Relaxed structures from a DFT study of interstitial F in a stack of amorphous SiO2 between Mo(110) electrodes with 1.8 more O per nm²

They can include metastable forms and reference structures, such as a clean host or a free molecule. Learned potentials proposed many of the starting structures, and made any amorphous part.

A periodic cell (FMo80O88Si42), relaxed in r2SCAN:
211
Lattice="10.3305 0 0 -0.961 10.8722 0 0.6395 -0.0669 28.3016" pbc="T T T"
Mo 0.247 2.462 0.001
Mo 8.005 3.114 0.04
Mo 5.124 6.448 0.025
Mo 7.373 8.563 0.048
Mo -0.452 10.697 0.04
Mo 8.165 0.479 0.119
Mo 2.966 1.726 0.089
Mo 5.33 3.785 0.05
Mo 2.782 4.301 0.05
Mo 7.748 5.891 0.088
Mo 2.466 7.208 0.057
Mo -0.082 7.788 0.081
Mo 2.11 9.876 0.152
Mo 4.389 0.001 2.166
Mo 9.376 1.393 2.211
Mo 6.734 2.106 2.229
Mo 4.147 2.734 2.236
Mo 1.455 3.43 2.214
Mo 9.148 4.113 2.224
Mo 6.52 4.795 2.219
Mo 3.88 5.471 2.186
Mo 1.221 6.137 2.249
Mo 8.913 6.814 2.193
Mo 6.238 7.525 2.181
Mo 3.636 8.174 2.23
Mo 0.987 8.878 2.234
Mo 8.687 9.532 2.178
Mo 6.019 10.263 2.185
Mo 1.678 0.733 2.265
Mo 8.193 0.384 4.438
Mo 5.559 1.054 4.45
Mo 2.908 1.716 4.449
Mo 7.967 3.089 4.445
Mo 2.673 4.439 4.448
Mo 7.711 5.812 4.439
Mo 5.057 6.49 4.441
Mo 2.435 7.164 4.446
Mo -0.216 7.854 4.449
Mo 7.467 8.535 4.421
Mo 4.829 9.208 4.433
Mo 0.25 2.436 4.48
Mo 5.31 3.773 4.466
Mo 0.024 5.144 4.472
Mo 2.189 9.889 4.458
Mo -0.468 10.588 4.458
Mo 4.364 0.027 6.638
Mo 6.275 7.522 6.619
Mo 1.676 0.736 6.71
Mo 9.377 1.406 6.731
Mo 6.734 2.07 6.716
Mo 4.083 2.752 6.714
Mo 1.454 3.428 6.688
Mo 9.133 4.122 6.716
Mo 6.503 4.76 6.658
Mo 3.836 5.481 6.679
Mo 1.218 6.137 6.721
Mo 8.889 6.853 6.676
Mo 3.624 8.172 6.688
Mo 1.003 8.876 6.651
Mo 8.677 9.566 6.704
Mo 6.035 10.207 6.668
Mo 5.14 6.464 8.737
Mo 5.584 0.993 8.787
Mo 2.96 1.639 8.794
Mo -0.024 5.092 8.825
Mo 7.707 5.917 8.789
Mo 4.828 9.272 8.784
Mo 2.174 9.908 8.79
Mo 8.232 0.46 8.867
Mo 0.175 2.537 8.944
Mo 7.842 3.09 8.936
Mo 2.475 7.269 8.94
Mo -0.256 7.884 8.857
Mo -0.428 10.415 8.893
Mo 5.231 3.931 8.953
Mo 2.608 4.356 8.986
Mo 7.357 8.579 8.978
O 1.85 2.728 10.046
O 9.333 6.269 10.31
O 9.805 0.713 10.375
O 4.111 6.991 10.498
O 6.453 3.261 10.592
Si 1.142 8.693 10.841
Si 4.276 5.389 10.929
O 7.121 8.437 10.871
O 2.702 5.015 11.315
O 1.637 9.874 11.836
Si 9.772 6.466 11.914
O 0.651 7.558 11.907
Si 9.765 0.62 12.041
Si 6.547 3.99 12.069
O 5.322 5.061 12.161
O 8.146 4.435 12.265
O 0.26 5.123 12.396
Si 7.628 8.582 12.404
O 8.447 9.987 12.473
O 0.876 0.933 12.609
O 8.791 1.786 12.571
Si 1.817 4.705 12.661
O 8.56 7.249 12.688
O 3.971 9.734 12.848
O 2.05 3.162 13.036
Si 2.434 10.068 13.244
O 6.685 3.011 13.376
Si 8.341 3.136 13.359
O 6.397 8.723 13.419
Si 1.805 1.692 13.676
O 3.102 0.727 13.758
O 2.436 5.599 13.827
Si 5.094 9.485 14.031
O 1.971 9.023 14.412
O 6.224 0.117 14.562
O 9.298 3.473 14.606
O 1.056 1.932 15.099
O 4.409 8.433 15.062
Si 2.498 5.313 15.432
O 5.435 2.213 15.62
Si 2.89 8.355 15.606
Si 0.161 3.161 15.726
O 3.847 4.476 15.722
O 1.147 4.463 15.854
O 2.468 6.833 16.013
Si 6.395 0.765 16.083
O 7.78 1.643 16.32
Si 4.985 3.51 16.413
F 6.197 10.186 16.539
O 6.309 4.416 16.844
O 2.746 9.282 16.92
O 9.855 2.751 17.169
O 5.211 6.752 17.302
O 5.512 0.636 17.486
Si 8.707 1.632 17.619
O 0.348 9.801 17.728
O 4.272 3.043 17.813
Si 6.396 5.693 17.817
O 9.442 0.232 17.918
O 7.942 6.2 18.03
Si 1.901 10.03 18.06
O 3.099 0.742 18.294
Si 4.507 1.54 18.342
Si 9.397 10.052 18.671
Si 4.467 6.658 18.77
O 2.901 6.203 18.893
O 8.715 8.594 18.877
O 7.82 1.866 19.002
O 0.181 6.606 19.068
Si 8.911 7.003 19.086
O 5.601 5.556 19.286
O 4.686 8.08 19.472
O 2.229 9.35 19.476
O 5.221 1.631 19.81
Si 1.583 6.286 19.867
Si 6.761 1.177 20.044
O 5.843 10.419 20.095
O -0.477 10.687 20.113
O 8.359 6.657 20.571
Si 5.193 9.05 20.639
O 1.382 4.887 20.679
O 1.948 7.36 21.032
Si 2.329 8.937 21.013
O 6.361 8.293 21.472
O 3.839 9.267 21.549
O 7.139 1.657 21.554
Si 7.35 7.041 21.747
Si -0.168 10.503 21.685
O 1.209 9.686 21.906
Si 1.256 4.342 22.182
O 6.487 5.765 22.189
O 10.272 3.39 22.336
O 8.832 9.773 22.278
O 1.01 0.997 22.534
O 2.518 3.374 22.608
Si 7.417 1.548 23.111
O 8.198 7.418 23.085
Si 10.354 2.047 23.256
O 4.895 4.181 23.278
O 1.212 5.562 23.27
O 8.969 1.232 23.419
Si 5.77 5.488 23.586
Si 8.371 8.936 23.568
O 7.236 2.995 23.789
Si 3.552 3.521 23.834
O 6.474 0.493 23.914
O 4.834 6.697 24.083
O 7.043 9.355 24.409
O 9.645 9.024 24.581
O 3.968 2.234 24.739
O 0.467 2.562 24.747
O 4.338 9.115 24.743
O 6.816 5.25 24.834
Si 1.752 5.641 24.806
O 2.93 4.542 24.925
Si 5.655 10.074 24.879
O 2.436 7.122 25.067
Si 7.23 3.737 25.193
Si 4.021 7.576 25.151
O 0.47 5.092 25.721
Si 10.358 3.47 26.049
O 8.639 3.581 26.004
O 6.057 3.091 26.149
Si 9.748 8.974 26.15
Si 4.497 2.365 26.296
O 5.716 10.448 26.476
O 4.589 7.422 26.717
O 0.89 9.265 26.793
O 9.26 7.56 26.851
O 8.807 10.074 26.951
O 2.477 5.567 27.238
Mo 5.485 9.103 28.134
Mo 6.16 0.869 28.214
Mo 0.769 5.085 28.266

A periodic cell (FMo80O88Si42), relaxed in r2SCAN:
211
Lattice="10.3305 0 0 -0.961 10.8722 0 0.6395 -0.0669 28.3016" pbc="T T T"
Mo 0.251 2.466 0.008
Mo 8.004 3.123 0.049
Mo 5.132 6.443 0.033
Mo 8.176 0.478 0.125
Mo 2.975 1.722 0.1
Mo 5.332 3.79 0.051
Mo 2.788 4.298 0.054
Mo 7.754 5.902 0.093
Mo 2.473 7.201 0.059
Mo -0.059 7.781 0.126
Mo 7.37 8.572 0.075
Mo -0.448 10.707 0.055
Mo 2.116 9.872 0.154
Mo 4.399 0.01 2.176
Mo 9.382 1.4 2.219
Mo 6.743 2.114 2.234
Mo 4.157 2.741 2.24
Mo 1.461 3.435 2.218
Mo 9.156 4.12 2.228
Mo 6.526 4.8 2.228
Mo 3.889 5.478 2.192
Mo 8.92 6.818 2.208
Mo 6.244 7.534 2.191
Mo 3.643 8.183 2.238
Mo 1 8.884 2.248
Mo 8.694 9.54 2.195
Mo 6.024 10.275 2.193
Mo 1.689 0.738 2.272
Mo 1.234 6.136 2.26
Mo 8.203 0.396 4.446
Mo 7.978 3.098 4.449
Mo 7.72 5.824 4.444
Mo 5.068 6.502 4.447
Mo 7.475 8.548 4.434
Mo 4.84 9.218 4.445
Mo 5.57 1.064 4.456
Mo 2.916 1.728 4.457
Mo 0.261 2.443 4.485
Mo 5.322 3.783 4.47
Mo 2.686 4.448 4.457
Mo 0.034 5.153 4.478
Mo 2.447 7.176 4.452
Mo -0.203 7.862 4.459
Mo 2.202 9.901 4.468
Mo -0.457 10.596 4.466
Mo 4.379 0.037 6.644
Mo 6.289 7.538 6.634
Mo 1.692 0.746 6.717
Mo 9.39 1.415 6.736
Mo 6.749 2.083 6.729
Mo 4.104 2.759 6.719
Mo 1.463 3.441 6.691
Mo 9.145 4.139 6.712
Mo 6.514 4.781 6.654
Mo 3.848 5.501 6.679
Mo 1.23 6.151 6.726
Mo 8.902 6.869 6.683
Mo 3.642 8.185 6.694
Mo 1.022 8.885 6.654
Mo 8.692 9.575 6.709
Mo 6.045 10.228 6.686
Mo 2.979 1.653 8.792
Mo -0.023 5.106 8.823
Mo 7.706 5.915 8.802
Mo 5.163 6.482 8.755
Mo 4.85 9.32 8.792
Mo 2.209 9.927 8.8
Mo 8.261 0.445 8.872
Mo 5.632 1.046 8.859
Mo 0.182 2.549 8.939
Mo 7.864 3.127 8.915
Mo 5.224 3.937 8.914
Mo -0.232 7.898 8.862
Mo -0.395 10.413 8.887
Mo 2.608 4.372 8.97
Mo 2.502 7.286 8.953
Mo 7.37 8.595 9.007
O 1.858 2.74 10.033
O 9.329 6.305 10.298
O 9.833 0.664 10.355
O 6.308 3.006 10.52
O 4.173 6.968 10.537
Si 4.263 5.349 10.909
O 7.078 8.464 10.909
Si 1.208 8.682 10.86
O 2.662 5.074 11.283
Si 9.757 6.501 11.898
O 0.605 7.615 11.946
O 1.791 9.829 11.852
Si 9.828 0.536 12.014
Si 6.468 3.777 11.981
O 8.067 4.241 12.099
O 5.271 4.875 12.127
O 0.206 5.131 12.342
Si 7.627 8.566 12.43
O 0.946 0.906 12.527
O 8.797 1.639 12.546
O 8.553 9.903 12.472
Si 1.769 4.734 12.613
O 8.507 7.19 12.689
O 2.046 3.19 12.927
O 4.088 9.882 12.976
O 6.669 2.817 13.294
Si 8.321 3.017 13.251
Si 2.515 10.141 13.271
O 6.452 8.767 13.512
Si 1.839 1.727 13.583
O 3.177 0.822 13.681
O 2.337 5.625 13.806
Si 5.161 9.518 14.156
O 9.279 3.425 14.461
O 2.032 9.169 14.487
O 6.428 0.071 14.837
O 1.094 1.961 14.99
O 4.421 8.473 15.154
O 5.189 2.485 15.405
Si 2.303 5.392 15.419
Si 0.098 3.103 15.631
Si 2.88 8.413 15.679
O 0.989 4.487 15.799
O 3.66 4.632 15.822
Si 6.198 1.276 15.898
O 2.309 6.916 15.968
O 7.555 1.98 16.329
Si 4.846 3.709 16.403
F 7.632 10.773 16.643
O 6.193 4.593 16.724
O 9.807 2.531 16.979
O 2.771 9.213 17.072
O 5.447 0.674 17.212
O 5.148 6.893 17.38
Si 8.676 1.337 17.466
O 4.31 3.049 17.787
Si 6.334 5.792 17.796
O 0.375 9.692 17.896
O 7.865 6.315 18.029
O 3.08 0.75 18.167
Si 4.5 1.51 18.239
Si 1.917 10.018 18.176
O 9.768 0.593 18.52
O 7.639 1.631 18.808
Si 4.396 6.633 18.825
O 2.821 6.207 18.878
Si 9.484 10.101 18.885
O 8.642 8.69 18.969
O 0.116 6.663 19.051
Si 8.852 7.091 19.1
O 5.526 5.483 19.225
O 5.166 1.467 19.715
O 4.635 7.945 19.69
O 2.379 9.56 19.655
Si 1.506 6.324 19.857
Si 6.72 1.058 19.982
O 5.788 10.304 20.126
O -0.184 10.451 20.331
O 8.335 6.655 20.576
O 1.315 4.931 20.681
Si 5.19 8.973 20.781
O 1.88 7.418 20.993
Si 2.372 8.959 21.144
O 7.085 1.608 21.488
O 6.408 8.285 21.595
O 3.88 9.176 21.738
Si 7.375 7.006 21.798
Si -0.039 10.416 21.908
Si 1.233 4.346 22.17
O 6.492 5.729 22.199
O 1.345 9.63 22.204
O 10.282 3.353 22.322
O 8.9 9.728 22.405
O 2.512 3.391 22.578
O 1.078 0.958 22.688
Si 7.406 1.503 23.042
O 8.237 7.338 23.138
O 8.966 1.22 23.339
Si 10.357 2.03 23.267
O 4.88 4.156 23.271
O 1.183 5.554 23.274
Si 5.763 5.452 23.591
Si 8.399 8.852 23.644
O 7.206 2.93 23.772
Si 3.529 3.508 23.82
O 6.511 0.416 23.864
O 4.838 6.666 24.096
O 7.075 9.288 24.482
O 9.685 8.909 24.643
O 3.942 2.221 24.731
O 0.428 2.569 24.76
O 6.8 5.189 24.837
Si 1.737 5.634 24.805
O 4.358 9.087 24.766
O 2.905 4.524 24.917
Si 5.679 10.04 24.883
O 2.44 7.106 25.071
Si 7.213 3.672 25.177
Si 4.028 7.551 25.16
O 0.458 5.098 25.737
O 8.618 3.555 26.002
Si 10.334 3.476 26.059
O 6.053 3.024 26.153
Si 9.771 8.94 26.206
Si 4.469 2.349 26.288
O 5.721 10.459 26.474
O 4.595 7.399 26.73
O 0.912 9.251 26.838
O 9.268 7.537 26.922
O 8.828 10.063 26.964
O 2.486 5.559 27.24
Mo 5.477 9.118 28.144
Mo 6.177 0.875 28.208
Mo 0.775 5.08 28.265

A periodic cell (FMo80O88Si42), relaxed in r2SCAN:
211
Lattice="10.3305 0 0 -0.961 10.8722 0 0.6395 -0.0669 28.3016" pbc="T T T"
Mo 0.295 2.538 0.031
Mo 0.165 5.228 0.002
Mo 3.007 1.809 0.14
Mo 8.049 3.198 0.079
Mo 5.368 3.877 0.081
Mo 2.817 4.384 0.073
Mo 7.802 5.977 0.124
Mo 5.163 6.524 0.054
Mo 2.508 7.29 0.083
Mo -0.035 7.889 0.084
Mo 7.411 8.654 0.073
Mo -0.404 10.768 0.064
Mo 8.214 0.564 0.153
Mo 2.157 9.959 0.187
Mo 4.446 0.088 2.198
Mo 9.433 1.482 2.245
Mo 6.571 4.889 2.249
Mo 3.935 5.567 2.218
Mo 8.962 6.904 2.226
Mo 6.292 7.617 2.211
Mo 8.744 9.622 2.205
Mo 6.074 10.352 2.219
Mo 1.733 0.821 2.299
Mo 6.79 2.2 2.261
Mo 4.204 2.829 2.262
Mo 1.514 3.522 2.251
Mo 9.199 4.202 2.257
Mo 1.27 6.225 2.27
Mo 3.687 8.266 2.257
Mo 1.038 8.962 2.257
Mo 8.249 0.481 4.467
Mo 5.618 1.158 4.475
Mo 2.97 1.812 4.478
Mo 0.306 2.523 4.512
Mo 8.021 3.189 4.472
Mo 5.373 3.873 4.501
Mo 2.734 4.534 4.475
Mo 0.08 5.238 4.494
Mo 7.764 5.917 4.482
Mo 5.121 6.582 4.481
Mo 2.497 7.258 4.477
Mo -0.152 7.946 4.479
Mo 7.52 8.629 4.462
Mo 4.897 9.296 4.475
Mo 2.253 9.984 4.488
Mo -0.407 10.676 4.487
Mo 4.428 0.107 6.652
Mo 1.754 0.818 6.742
Mo 4.175 2.837 6.737
Mo 1.521 3.525 6.695
Mo 9.18 4.235 6.736
Mo 6.57 4.887 6.715
Mo 3.918 5.594 6.721
Mo 1.288 6.234 6.739
Mo 8.951 6.938 6.72
Mo 6.356 7.633 6.715
Mo 3.699 8.27 6.725
Mo 1.079 8.961 6.678
Mo 8.744 9.679 6.724
Mo 6.066 10.346 6.689
Mo 9.437 1.51 6.759
Mo 6.804 2.175 6.771
Mo 3.073 1.715 8.8
Mo 0.049 5.176 8.806
Mo 4.883 9.468 8.814
Mo 8.33 0.46 8.925
Mo 0.224 2.622 8.941
Mo 5.286 4.01 8.916
Mo 5.159 6.563 8.875
Mo -0.128 7.978 8.895
Mo 7.443 8.769 8.861
Mo 2.295 10.023 8.856
Mo -0.343 10.497 8.901
Mo 5.708 1.194 8.953
Mo 7.939 3.304 8.966
Mo 2.637 4.425 8.964
Mo 7.779 6.018 8.997
Mo 2.543 7.329 8.968
O 1.906 2.743 10.004
O 9.505 6.356 10.307
O 9.892 0.681 10.431
O 6.229 2.835 10.492
O 7.121 7.626 10.534
O 4.077 6.884 10.639
Si 1.242 8.662 10.886
Si 4.239 5.268 10.962
O 2.675 4.853 11.347
O 1.927 9.881 11.707
Si 9.85 6.517 11.931
Si 9.656 0.242 12.022
Si 6.432 3.595 11.964
O 8.07 3.934 12.021
O 8.135 9.608 12.023
O 5.293 4.744 12.124
O 0.648 7.675 12.062
Si 7.384 8.14 12.114
O 0.221 5.131 12.402
O 8.665 1.351 12.639
Si 1.697 4.473 12.599
O 8.491 7.023 12.643
O 1.564 2.877 12.762
O 0.689 0.374 12.855
O 6.032 8.238 12.923
O 4.207 9.89 12.859
Si 2.65 10.159 13.165
O 6.591 2.689 13.329
Si 8.252 2.783 13.25
O 3.099 0.8 13.588
Si 1.629 1.474 13.592
O 2.441 5.134 13.845
Si 5.27 9.334 14.077
O 2.083 9.118 14.292
O 9.188 3.245 14.479
F 6.772 9.632 14.653
O 4.419 8.219 14.976
O 4.737 10.746 14.984
O 1.037 1.855 15.068
Si 2.284 5.251 15.448
Si 2.888 8.32 15.474
O 5.153 2.405 15.626
Si 10.366 3.026 15.632
O 0.922 4.395 15.844
O 2.235 6.837 15.781
Si 5.983 1.034 15.993
O 3.616 4.586 16.068
O 7.559 1.392 16.232
Si 4.773 3.615 16.617
O 2.698 9.185 16.851
O 9.665 2.571 17.035
O 6.184 4.38 16.985
O 5.222 6.769 17.363
O 5.488 0.655 17.502
Si 8.532 1.473 17.518
O 0.277 9.828 17.65
O 9.236 0.054 17.816
Si 6.361 5.688 17.916
O 4.176 2.968 17.982
Si 1.845 9.917 17.996
O 7.923 6.119 18.107
O 3.09 0.609 18.338
Si 4.455 1.453 18.451
Si 9.321 10.01 18.605
Si 4.431 6.687 18.809
O 8.709 8.53 18.843
O 7.726 1.791 18.928
O 2.869 6.223 18.899
O 0.161 6.552 19.12
Si 8.899 6.956 19.134
O 5.541 5.58 19.369
O 2.11 9.175 19.397
O 4.657 8.117 19.483
O 5.192 1.513 19.895
Si 1.574 6.264 19.911
O 9.731 10.702 20.035
Si 6.763 1.135 20.082
O 5.877 10.383 20.148
O 8.337 6.692 20.624
O 1.417 4.86 20.712
Si 5.154 9.046 20.688
Si 2.26 8.918 20.972
O 1.937 7.332 21.084
O 7.198 1.683 21.544
O 6.276 8.254 21.542
O 3.755 9.32 21.504
Si -0.252 10.533 21.612
Si 7.336 7.054 21.816
O 1.123 9.705 21.799
Si 1.276 4.347 22.23
O 6.533 5.745 22.26
O 8.774 9.801 22.252
O 10.269 3.425 22.376
O 0.963 1.025 22.451
O 2.521 3.36 22.66
Si 7.43 1.575 23.121
O 8.197 7.47 23.129
Si 10.362 2.064 23.27
O 4.893 4.2 23.298
O 1.252 5.579 23.297
O 8.975 1.254 23.456
Si 5.784 5.486 23.646
Si 8.365 8.998 23.588
O 7.239 3.018 23.8
O 6.464 0.513 23.878
Si 3.564 3.53 23.879
O 4.867 6.716 24.123
O 7.039 9.408 24.428
O 9.646 9.13 24.582
O 4.342 9.144 24.73
O 4 2.253 24.782
O 0.512 2.553 24.756
Si 1.781 5.664 24.843
O 6.816 5.239 24.899
Si 5.643 10.12 24.885
O 2.956 4.561 24.965
O 2.462 7.15 25.076
Si 7.266 3.728 25.228
Si 4.044 7.61 25.175
O 0.497 5.099 25.736
O 8.688 3.572 26.003
Si 10.408 3.469 26.07
O 6.115 3.055 26.193
Si 9.77 9.07 26.158
Si 4.521 2.405 26.343
O 5.693 10.517 26.469
O 4.619 7.491 26.738
O 0.919 9.349 26.784
O 9.291 7.654 26.86
O 8.843 10.171 26.967
O 2.498 5.651 27.258
Mo 6.228 0.952 28.233
Mo 5.539 9.194 28.158

A periodic cell (FMo80O88Si42), relaxed in r2SCAN:
211
Lattice="10.3305 0 0 -0.961 10.8722 0 0.6395 -0.0669 28.3016" pbc="T T T"
Mo 0.293 2.542 0.03
Mo 0.165 5.233 0.005
Mo 3.005 1.807 0.143
Mo 8.047 3.201 0.08
Mo 5.365 3.881 0.082
Mo 2.815 4.386 0.073
Mo 7.8 5.98 0.125
Mo 5.159 6.527 0.055
Mo 2.506 7.292 0.081
Mo -0.036 7.895 0.084
Mo 7.414 8.654 0.076
Mo -0.408 10.771 0.064
Mo 8.215 0.569 0.154
Mo 2.155 9.959 0.186
Mo 4.442 0.092 2.2
Mo 9.431 1.486 2.246
Mo 3.932 5.57 2.219
Mo 8.959 6.907 2.227
Mo 6.29 7.621 2.21
Mo 8.742 9.625 2.206
Mo 6.07 10.356 2.217
Mo 1.73 0.824 2.299
Mo 6.787 2.202 2.262
Mo 4.202 2.832 2.262
Mo 1.511 3.525 2.254
Mo 9.196 4.205 2.258
Mo 6.569 4.893 2.251
Mo 1.267 6.227 2.271
Mo 3.684 8.268 2.26
Mo 1.036 8.964 2.258
Mo 8.247 0.484 4.468
Mo 5.615 1.161 4.476
Mo 2.967 1.815 4.481
Mo 0.303 2.526 4.513
Mo 8.018 3.193 4.473
Mo 5.37 3.877 4.502
Mo 2.732 4.536 4.477
Mo 0.078 5.241 4.496
Mo 7.761 5.921 4.483
Mo 5.119 6.585 4.483
Mo 2.495 7.262 4.478
Mo -0.154 7.95 4.48
Mo 7.517 8.633 4.463
Mo 4.894 9.299 4.475
Mo 2.25 9.987 4.49
Mo -0.409 10.68 4.489
Mo 4.425 0.11 6.653
Mo 1.751 0.821 6.744
Mo 4.172 2.84 6.738
Mo 1.519 3.528 6.697
Mo 9.177 4.238 6.737
Mo 6.567 4.891 6.717
Mo 3.916 5.598 6.723
Mo 1.285 6.237 6.74
Mo 8.949 6.941 6.721
Mo 6.353 7.637 6.716
Mo 3.697 8.273 6.726
Mo 1.076 8.964 6.68
Mo 8.741 9.682 6.726
Mo 6.063 10.35 6.69
Mo 9.435 1.513 6.761
Mo 6.801 2.178 6.772
Mo 3.071 1.718 8.802
Mo 0.047 5.179 8.807
Mo 4.88 9.471 8.815
Mo 8.327 0.464 8.928
Mo 0.222 2.629 8.942
Mo 5.284 4.013 8.919
Mo 5.158 6.568 8.88
Mo -0.132 7.982 8.896
Mo 7.439 8.773 8.862
Mo 2.29 10.024 8.856
Mo -0.347 10.499 8.905
Mo 5.704 1.198 8.955
Mo 7.937 3.305 8.965
Mo 2.637 4.428 8.966
Mo 7.777 6.023 8.997
Mo 2.542 7.332 8.971
O 1.903 2.745 10.005
O 9.504 6.358 10.308
O 9.886 0.682 10.437
O 6.226 2.837 10.494
O 7.12 7.627 10.536
O 4.075 6.886 10.644
Si 1.245 8.661 10.889
Si 4.24 5.271 10.966
O 2.678 4.852 11.353
O 1.923 9.88 11.715
Si 9.85 6.515 11.932
Si 9.653 0.24 12.027
Si 6.433 3.595 11.966
O 8.073 3.926 12.021
O 8.138 9.604 12.029
O 5.297 4.748 12.126
O 0.648 7.673 12.063
Si 7.384 8.138 12.116
O 0.221 5.129 12.402
Si 1.698 4.473 12.603
O 8.49 7.019 12.644
O 8.659 1.341 12.656
O 1.567 2.877 12.767
O 0.69 0.376 12.855
O 6.033 8.242 12.923
O 4.201 9.878 12.87
Si 2.645 10.154 13.174
O 6.588 2.692 13.333
Si 8.249 2.779 13.255
O 3.098 0.796 13.597
Si 1.629 1.472 13.597
O 2.438 5.135 13.849
Si 5.268 9.323 14.087
O 2.074 9.114 14.3
O 9.186 3.244 14.483
F 6.764 9.585 14.696
O 4.409 8.21 14.981
O 4.746 10.746 14.983
O 1.034 1.853 15.071
Si 2.282 5.248 15.453
Si 2.88 8.315 15.479
O 5.154 2.402 15.629
Si 10.364 3.024 15.636
O 0.92 4.392 15.848
O 2.228 6.833 15.79
Si 5.985 1.032 15.995
O 3.616 4.583 16.07
O 7.56 1.393 16.235
Si 4.772 3.612 16.619
O 2.697 9.184 16.855
O 9.665 2.57 17.04
O 6.183 4.376 16.989
O 5.221 6.766 17.361
O 5.488 0.652 17.503
Si 8.532 1.472 17.522
O 0.276 9.827 17.652
O 9.235 0.052 17.817
Si 6.36 5.686 17.917
O 4.173 2.965 17.984
Si 1.843 9.915 17.999
O 7.923 6.117 18.107
O 3.09 0.606 18.344
Si 4.454 1.45 18.453
Si 9.32 10.008 18.606
Si 4.431 6.688 18.807
O 8.709 8.529 18.844
O 7.726 1.79 18.931
O 2.87 6.224 18.9
O 0.161 6.549 19.118
Si 8.899 6.955 19.133
O 5.541 5.583 19.37
O 2.107 9.169 19.399
O 4.659 8.121 19.476
O 5.192 1.513 19.897
Si 1.573 6.262 19.91
O 9.731 10.701 20.035
Si 6.763 1.135 20.085
O 5.876 10.383 20.153
O 8.338 6.689 20.623
O 1.418 4.856 20.709
Si 5.153 9.043 20.687
Si 2.257 8.914 20.974
O 1.933 7.328 21.086
O 7.2 1.685 21.546
O 6.273 8.249 21.539
O 3.754 9.314 21.504
Si -0.253 10.531 21.613
Si 7.336 7.051 21.814
O 1.122 9.703 21.8
Si 1.275 4.344 22.226
O 6.535 5.741 22.259
O 8.771 9.801 22.252
O 10.269 3.422 22.374
O 0.961 1.022 22.453
O 2.519 3.357 22.66
Si 7.429 1.575 23.122
O 8.196 7.468 23.128
Si 10.361 2.063 23.271
O 4.89 4.199 23.294
O 1.251 5.577 23.292
O 8.974 1.254 23.459
Si 5.782 5.485 23.644
Si 8.362 8.997 23.587
O 7.236 3.017 23.802
O 6.461 0.512 23.877
Si 3.563 3.53 23.878
O 4.865 6.716 24.118
O 7.036 9.406 24.427
O 9.643 9.13 24.582
O 4.34 9.142 24.729
O 4 2.255 24.784
O 0.509 2.555 24.756
Si 1.778 5.664 24.838
O 6.812 5.24 24.898
Si 5.641 10.118 24.883
O 2.954 4.562 24.963
O 2.46 7.149 25.073
Si 7.264 3.73 25.228
Si 4.042 7.608 25.173
O 0.495 5.101 25.731
O 8.686 3.576 26.004
Si 10.406 3.472 26.07
O 6.114 3.058 26.195
Si 9.766 9.072 26.158
Si 4.52 2.406 26.345
O 5.691 10.516 26.467
O 4.617 7.487 26.735
O 0.915 9.353 26.784
O 9.288 7.656 26.86
O 8.838 10.173 26.966
O 2.495 5.654 27.258
Mo 6.227 0.955 28.227
Mo 5.527 9.2 28.16
